Relaxed crystal structures

KTlSnSe5 (I4/mcm), relaxed in r2SCAN+rVV10:
{"group": "I4/mcm", "cell": {"a": 7.919, "c": 14.04}, "sites": [["Tl", "4a", 0, 0, 0.25], ["K", "4c", 0, 0, 0], ["Sn", "4b", 0, 0.5, 0.25], ["Se", "4d", 0, 0.5, 0], ["Se", "16l", 0.1738, 0.6738, 0.1322]]}
